Relaxed structures: Fm-3m Cu(110) on Cmcm ZrSi2(010)

3 cells of Cu(110) on 2 of ZrSi2(010), with [001] along [001]; the film is strained by +2.6% and −2.7% in the plane and −0.4% along its normal. The learned potential PET-MAD placed the film on the substrate, for up to three pairs of terminations. DFT then relaxed up to 6 Å on each side of the interface, with the rest of the substrate held and the rest of the film rigid, and the same atoms of each slab alone.

The interface (Cu30Si16Zr8), relaxed in r2SCAN+rVV10:
54
Lattice="3.6636 0 0 0 7.3641 0 0 0 38.4" pbc="T T F"
Si 2.749 0.001 6.546
Si 0.911 1.836 6.544
Si 2.749 3.683 6.546
Si 0.911 5.518 6.544
Zr 2.746 1.838 8.719
Zr 2.746 5.52 8.719
Si 0.915 3.68 9.46
Si 0.915 7.362 9.46
Si 2.748 0 11.019
Si 2.748 3.682 11.019
Zr 0.916 1.841 11.814
Zr 0.916 5.523 11.814
Si 0.916 0 13.95
Si 2.748 1.841 13.952
Si 0.916 3.682 13.95
Si 2.748 5.523 13.952
Zr 2.749 0.018 16.088
Zr 2.749 3.665 16.088
Si 0.917 5.524 16.774
Si 0.917 1.842 17.082
Si 2.75 5.524 18.288
Si 2.75 1.842 18.703
Zr 0.918 3.784 19.093
Zr 0.918 7.264 19.093
Cu 2.751 5.524 20.664
Cu 2.751 0.661 20.906
Cu 2.751 3.024 20.906
Cu 0.919 4.313 21.982
Cu 0.919 6.736 21.983
Cu 0.919 1.842 22.072
Cu 2.751 0.603 23.334
Cu 2.751 3.08 23.334
Cu 2.751 5.523 23.262
Cu 0.92 4.303 24.528
Cu 0.919 6.741 24.528
Cu 0.92 1.84 24.556
Cu 2.751 0.609 25.811
Cu 2.751 3.068 25.811
Cu 2.751 5.52 25.791
Cu 0.92 1.837 27.067
Cu 0.92 4.292 27.067
Cu 0.92 6.746 27.067
Cu 2.751 0.61 28.301
Cu 2.751 3.065 28.301
Cu 2.751 5.519 28.301
Cu 0.919 1.838 29.526
Cu 0.919 4.293 29.526
Cu 0.919 6.748 29.526
Cu 2.749 0.607 30.825
Cu 2.749 3.062 30.825
Cu 2.749 5.516 30.825
Cu 0.917 1.832 31.943
Cu 0.917 4.287 31.943
Cu 0.917 6.742 31.943

The strained slab of Fm-3m Cu(110) alone (Cu30), relaxed in r2SCAN+rVV10:
30
Lattice="3.6636 0 0 0 7.3641 0 0 0 24" pbc="T T F"
Cu 2.752 0.604 6.419
Cu 2.752 3.058 6.419
Cu 2.752 5.513 6.419
Cu 0.92 1.831 7.537
Cu 0.92 4.286 7.537
Cu 0.92 6.741 7.537
Cu 2.752 0.605 8.847
Cu 2.752 3.059 8.847
Cu 2.752 5.514 8.847
Cu 0.92 1.832 10.088
Cu 0.92 4.287 10.088
Cu 0.92 6.742 10.088
Cu 2.752 0.605 11.348
Cu 2.752 3.06 11.348
Cu 2.752 5.514 11.348
Cu 0.92 1.832 12.62
Cu 0.92 4.287 12.62
Cu 0.92 6.742 12.62
Cu 2.752 0.605 13.854
Cu 2.752 3.06 13.854
Cu 2.752 5.515 13.854
Cu 0.92 1.834 15.079
Cu 0.92 4.288 15.079
Cu 0.92 6.743 15.079
Cu 2.75 0.602 16.378
Cu 2.75 3.057 16.378
Cu 2.75 5.512 16.378
Cu 0.918 1.828 17.496
Cu 0.918 4.282 17.496
Cu 0.918 6.737 17.496

The interface (Cu30Si16Zr8), relaxed in r2SCAN+rVV10:
54
Lattice="3.6636 0 0 0 7.3641 0 0 0 40.32" pbc="T T F"
Si 2.745 1.839 7.248
Si 2.745 5.521 7.248
Zr 0.913 3.681 7.837
Zr 0.913 7.363 7.837
Si 2.746 0.001 9.954
Si 0.916 1.842 9.951
Si 2.746 3.683 9.954
Si 0.916 5.524 9.951
Zr 2.748 1.841 12.102
Zr 2.748 5.523 12.102
Si 0.916 0 12.897
Si 0.916 3.682 12.897
Si 2.748 0 14.438
Si 2.748 3.682 14.438
Zr 0.916 1.841 15.233
Zr 0.916 5.523 15.233
Si 2.747 1.838 17.413
Si 0.914 3.687 17.402
Si 2.747 5.519 17.422
Si 0.914 7.354 17.403
Zr 2.746 0.006 19.52
Zr 2.746 3.664 19.523
Si 0.913 1.837 20.51
Si 0.912 5.505 20.869
Cu 2.744 1.793 21.921
Cu 2.743 4.296 22.127
Cu 2.743 6.638 22.106
Cu 0.912 0.555 23.098
Cu 0.912 3.008 23.118
Cu 0.911 5.465 23.353
Cu 2.743 1.776 24.423
Cu 2.743 4.21 24.562
Cu 2.743 6.708 24.551
Cu 0.911 0.559 25.704
Cu 0.911 2.985 25.709
Cu 0.911 5.455 25.787
Cu 2.743 1.769 26.974
Cu 2.743 4.218 27.016
Cu 2.743 6.685 27.012
Cu 0.911 0.541 28.263
Cu 0.911 2.995 28.263
Cu 0.911 5.45 28.263
Cu 2.743 1.768 29.497
Cu 2.743 4.223 29.497
Cu 2.743 6.678 29.497
Cu 0.91 0.542 30.722
Cu 0.91 2.996 30.722
Cu 0.91 5.451 30.722
Cu 2.741 1.765 32.021
Cu 2.741 4.22 32.021
Cu 2.741 6.675 32.021
Cu 0.908 0.536 33.139
Cu 0.908 2.991 33.139
Cu 0.908 5.445 33.139

The interface (Cu30Si16Zr8), relaxed in r2SCAN+rVV10:
54
Lattice="3.6636 0 0 0 7.3641 0 0 0 38.4" pbc="T T F"
Zr 2.744 3.681 6.536
Zr 2.744 7.363 6.536
Si 0.914 1.838 6.873
Si 0.914 5.52 6.873
Si 2.747 1.84 8.56
Si 2.747 5.522 8.56
Zr 0.915 3.68 9.468
Zr 0.915 7.362 9.468
Si 2.748 0 11.581
Si 0.916 1.841 11.58
Si 2.748 3.682 11.581
Si 0.916 5.523 11.58
Zr 2.748 1.841 13.718
Zr 2.748 5.523 13.718
Si 0.916 0 14.513
Si 0.916 3.682 14.513
Si 2.748 0.001 16.032
Si 2.747 3.684 16.042
Zr 0.915 1.829 16.825
Zr 0.915 5.538 16.83
Si 2.747 1.769 18.877
Si 2.747 5.608 18.88
Si 0.913 0.007 18.951
Si 0.907 3.69 19.544
Cu 2.742 0.01 20.587
Cu 2.738 2.499 20.975
Cu 2.738 4.89 20.982
Cu 0.906 1.212 22.039
Cu 0.906 6.18 22.044
Cu 0.907 3.695 22.129
Cu 2.738 0.019 23.263
Cu 2.738 2.471 23.389
Cu 2.738 4.932 23.392
Cu 0.906 1.248 24.564
Cu 0.905 3.705 24.616
Cu 0.906 6.162 24.566
Cu 2.737 0.025 25.815
Cu 2.737 2.478 25.867
Cu 2.737 4.936 25.868
Cu 0.905 1.252 27.108
Cu 0.905 3.707 27.108
Cu 0.905 6.162 27.108
Cu 2.737 0.025 28.342
Cu 2.737 2.48 28.342
Cu 2.737 4.935 28.342
Cu 0.905 1.254 29.567
Cu 0.905 3.708 29.567
Cu 0.905 6.163 29.567
Cu 2.735 0.022 30.866
Cu 2.735 2.477 30.866
Cu 2.735 4.932 30.866
Cu 0.903 1.248 31.985
Cu 0.903 3.702 31.985
Cu 0.903 6.157 31.985
